Relaxed structures from a DFT study of a single Os adatom at an A step (with a square microfacet) of Os(0001)

They can include metastable forms and reference structures, such as a clean host or a free molecule. Learned potentials proposed many of the starting structures, and made any amorphous part.

A clean slab (Os108), relaxed in r2SCAN+rVV10 with the first 54 atoms held:
108
Lattice="8.1921 0 0 0 19.4035 0 0 0 24.6" pbc="T T F"
Os 0 9.397 2
Os 2.731 9.397 2
Os 5.461 9.397 2
Os 1.365 0.464 2.175
Os 4.096 0.464 2.175
Os 6.827 0.464 2.175
Os 1.365 11.703 2.525
Os 4.096 11.703 2.525
Os 6.827 11.703 2.525
Os 0 2.77 2.7
Os 2.731 2.77 2.7
Os 5.461 2.77 2.7
Os 0 14.009 3.051
Os 2.731 14.009 3.051
Os 5.461 14.009 3.051
Os 1.365 5.076 3.225
Os 4.096 5.076 3.225
Os 6.827 5.076 3.225
Os 1.365 16.315 3.576
Os 4.096 16.315 3.576
Os 6.827 16.315 3.576
Os 0 7.382 3.751
Os 2.731 7.382 3.751
Os 5.461 7.382 3.751
Os 0 18.62 4.101
Os 2.731 18.62 4.101
Os 5.461 18.62 4.101
Os 1.365 9.687 4.276
Os 4.096 9.687 4.276
Os 6.827 9.687 4.276
Os 1.365 1.523 4.626
Os 4.096 1.523 4.626
Os 6.827 1.523 4.626
Os 0 11.993 4.801
Os 2.731 11.993 4.801
Os 5.461 11.993 4.801
Os 0 3.829 5.151
Os 2.731 3.829 5.151
Os 5.461 3.829 5.151
Os 1.365 14.299 5.327
Os 4.096 14.299 5.327
Os 6.827 14.299 5.327
Os 1.365 6.134 5.677
Os 4.096 6.134 5.677
Os 6.827 6.134 5.677
Os 0 16.605 5.852
Os 2.731 16.605 5.852
Os 5.461 16.605 5.852
Os 0 8.44 6.202
Os 2.731 8.44 6.202
Os 5.461 8.44 6.202
Os 1.365 18.91 6.377
Os 4.096 18.91 6.377
Os 6.827 18.91 6.377
Os 1.365 10.758 6.733
Os 4.096 10.758 6.733
Os 6.827 10.758 6.733
Os 0 1.83 6.906
Os 2.731 1.83 6.906
Os 5.461 1.83 6.906
Os 0 13.064 7.238
Os 2.731 13.064 7.238
Os 5.461 13.064 7.238
Os 1.365 4.118 7.422
Os 4.096 4.118 7.422
Os 6.827 4.118 7.422
Os 1.365 15.372 7.782
Os 4.096 15.372 7.782
Os 6.827 15.372 7.782
Os 0 6.421 7.949
Os 2.731 6.421 7.949
Os 5.461 6.421 7.949
Os 0 17.663 8.278
Os 2.731 17.663 8.278
Os 5.461 17.663 8.278
Os 1.365 8.724 8.471
Os 4.096 8.724 8.471
Os 6.827 8.724 8.471
Os 1.365 0.575 8.821
Os 4.096 0.575 8.821
Os 6.827 0.575 8.821
Os 0 11.079 9.061
Os 2.731 11.079 9.061
Os 5.461 11.079 9.061
Os 0 2.911 9.368
Os 2.731 2.911 9.368
Os 5.461 2.911 9.368
Os 1.365 13.38 9.46
Os 4.096 13.38 9.46
Os 6.827 13.38 9.46
Os 1.365 5.173 9.802
Os 4.096 5.173 9.802
Os 6.827 5.173 9.802
Os 0 15.647 9.972
Os 2.731 15.647 9.972
Os 5.461 15.647 9.972
Os 0 7.505 10.318
Os 2.731 7.505 10.318
Os 5.461 7.505 10.318
Os 1.365 17.987 10.493
Os 4.096 17.987 10.493
Os 6.827 17.987 10.493
Os 1.365 9.676 10.803
Os 4.096 9.676 10.803
Os 6.827 9.676 10.803
Os 0 0.746 10.969
Os 2.731 0.746 10.969
Os 5.461 0.746 10.969

A clean slab (Os108), relaxed in PBEsol with the first 54 atoms held:
108
Lattice="8.1852 0 0 0 19.3872 0 0 0 24.5793" pbc="T T F"
Os 0 9.389 1.998
Os 2.728 9.389 1.998
Os 5.457 9.389 1.998
Os 1.364 0.464 2.173
Os 4.093 0.464 2.173
Os 6.821 0.464 2.173
Os 1.364 11.693 2.523
Os 4.093 11.693 2.523
Os 6.821 11.693 2.523
Os 0 2.768 2.698
Os 2.728 2.768 2.698
Os 5.457 2.768 2.698
Os 0 13.997 3.048
Os 2.728 13.997 3.048
Os 5.457 13.997 3.048
Os 1.364 5.071 3.223
Os 4.093 5.071 3.223
Os 6.821 5.071 3.223
Os 1.364 16.301 3.573
Os 4.093 16.301 3.573
Os 6.821 16.301 3.573
Os 0 7.375 3.748
Os 2.728 7.375 3.748
Os 5.457 7.375 3.748
Os 0 18.605 4.098
Os 2.728 18.605 4.098
Os 5.457 18.605 4.098
Os 1.364 9.679 4.272
Os 4.093 9.679 4.272
Os 6.821 9.679 4.272
Os 1.364 1.521 4.622
Os 4.093 1.521 4.622
Os 6.821 1.521 4.622
Os 0 11.983 4.797
Os 2.728 11.983 4.797
Os 5.457 11.983 4.797
Os 0 3.825 5.147
Os 2.728 3.825 5.147
Os 5.457 3.825 5.147
Os 1.364 14.287 5.322
Os 4.093 14.287 5.322
Os 6.821 14.287 5.322
Os 1.364 6.129 5.672
Os 4.093 6.129 5.672
Os 6.821 6.129 5.672
Os 0 16.591 5.847
Os 2.728 16.591 5.847
Os 5.457 16.591 5.847
Os 0 8.433 6.197
Os 2.728 8.433 6.197
Os 5.457 8.433 6.197
Os 1.364 18.895 6.372
Os 4.093 18.895 6.372
Os 6.821 18.895 6.372
Os 1.364 10.748 6.729
Os 4.093 10.748 6.729
Os 6.821 10.748 6.729
Os 0 1.827 6.9
Os 2.728 1.827 6.9
Os 5.457 1.827 6.9
Os 0 13.051 7.235
Os 2.728 13.051 7.235
Os 5.457 13.051 7.235
Os 1.364 4.113 7.418
Os 4.093 4.113 7.418
Os 6.821 4.113 7.418
Os 1.364 15.356 7.776
Os 4.093 15.356 7.776
Os 6.821 15.356 7.776
Os 0 6.413 7.942
Os 2.728 6.413 7.942
Os 5.457 6.413 7.942
Os 0 17.647 8.273
Os 2.728 17.647 8.273
Os 5.457 17.647 8.273
Os 1.364 8.715 8.464
Os 4.093 8.715 8.464
Os 6.821 8.715 8.464
Os 1.364 0.575 8.815
Os 4.093 0.575 8.815
Os 6.821 0.575 8.815
Os 0 11.069 9.055
Os 2.728 11.069 9.055
Os 5.457 11.069 9.055
Os 0 2.905 9.363
Os 2.728 2.905 9.363
Os 5.457 2.905 9.363
Os 1.364 13.368 9.458
Os 4.093 13.368 9.458
Os 6.821 13.368 9.458
Os 1.364 5.171 9.797
Os 4.093 5.171 9.797
Os 6.821 5.171 9.797
Os 0 15.633 9.966
Os 2.728 15.633 9.966
Os 5.457 15.633 9.966
Os 0 7.492 10.312
Os 2.728 7.492 10.312
Os 5.457 7.492 10.312
Os 1.364 17.965 10.485
Os 4.093 17.965 10.485
Os 6.821 17.965 10.485
Os 1.364 9.664 10.795
Os 4.093 9.664 10.795
Os 6.821 9.664 10.795
Os 0 0.739 10.961
Os 2.728 0.739 10.961
Os 5.457 0.739 10.961

A clean slab (Os108), relaxed in RPBE with the first 54 atoms held:
108
Lattice="8.2908 0 0 0 19.6373 0 0 0 24.8964" pbc="T T F"
Os 0 9.511 2.024
Os 2.764 9.511 2.024
Os 5.527 9.511 2.024
Os 1.382 0.47 2.201
Os 4.145 0.47 2.201
Os 6.909 0.47 2.201
Os 1.382 11.844 2.556
Os 4.145 11.844 2.556
Os 6.909 11.844 2.556
Os 0 2.803 2.733
Os 2.764 2.803 2.733
Os 5.527 2.803 2.733
Os 0 14.178 3.087
Os 2.764 14.178 3.087
Os 5.527 14.178 3.087
Os 1.382 5.137 3.264
Os 4.145 5.137 3.264
Os 6.909 5.137 3.264
Os 1.382 16.511 3.619
Os 4.145 16.511 3.619
Os 6.909 16.511 3.619
Os 0 7.47 3.796
Os 2.764 7.47 3.796
Os 5.527 7.47 3.796
Os 0 18.845 4.15
Os 2.764 18.845 4.15
Os 5.527 18.845 4.15
Os 1.382 9.804 4.327
Os 4.145 9.804 4.327
Os 6.909 9.804 4.327
Os 1.382 1.541 4.682
Os 4.145 1.541 4.682
Os 6.909 1.541 4.682
Os 0 12.138 4.859
Os 2.764 12.138 4.859
Os 5.527 12.138 4.859
Os 0 3.875 5.213
Os 2.764 3.875 5.213
Os 5.527 3.875 5.213
Os 1.382 14.471 5.391
Os 4.145 14.471 5.391
Os 6.909 14.471 5.391
Os 1.382 6.208 5.745
Os 4.145 6.208 5.745
Os 6.909 6.208 5.745
Os 0 16.805 5.922
Os 2.764 16.805 5.922
Os 5.527 16.805 5.922
Os 0 8.542 6.277
Os 2.764 8.542 6.277
Os 5.527 8.542 6.277
Os 1.382 19.138 6.454
Os 4.145 19.138 6.454
Os 6.909 19.138 6.454
Os 1.382 10.888 6.813
Os 4.145 10.888 6.813
Os 6.909 10.888 6.813
Os 0 1.851 6.987
Os 2.764 1.851 6.987
Os 5.527 1.851 6.987
Os 0 13.22 7.325
Os 2.764 13.22 7.325
Os 5.527 13.22 7.325
Os 1.382 4.167 7.51
Os 4.145 4.167 7.51
Os 6.909 4.167 7.51
Os 1.382 15.557 7.874
Os 4.145 15.557 7.874
Os 6.909 15.557 7.874
Os 0 6.498 8.043
Os 2.764 6.498 8.043
Os 5.527 6.498 8.043
Os 0 17.876 8.377
Os 2.764 17.876 8.377
Os 5.527 17.876 8.377
Os 1.382 8.828 8.572
Os 4.145 8.828 8.572
Os 6.909 8.828 8.572
Os 1.382 0.585 8.93
Os 4.145 0.585 8.93
Os 6.909 0.585 8.93
Os 0 11.213 9.172
Os 2.764 11.213 9.172
Os 5.527 11.213 9.172
Os 0 2.947 9.476
Os 2.764 2.947 9.476
Os 5.527 2.947 9.476
Os 1.382 13.542 9.571
Os 4.145 13.542 9.571
Os 6.909 13.542 9.571
Os 1.382 5.237 9.917
Os 4.145 5.237 9.917
Os 6.909 5.237 9.917
Os 0 15.834 10.089
Os 2.764 15.834 10.089
Os 5.527 15.834 10.089
Os 0 7.592 10.44
Os 2.764 7.592 10.44
Os 5.527 7.592 10.44
Os 1.382 18.198 10.616
Os 4.145 18.198 10.616
Os 6.909 18.198 10.616
Os 1.382 9.787 10.932
Os 4.145 9.787 10.932
Os 6.909 9.787 10.932
Os 0 0.743 11.103
Os 2.764 0.743 11.103
Os 5.527 0.743 11.103
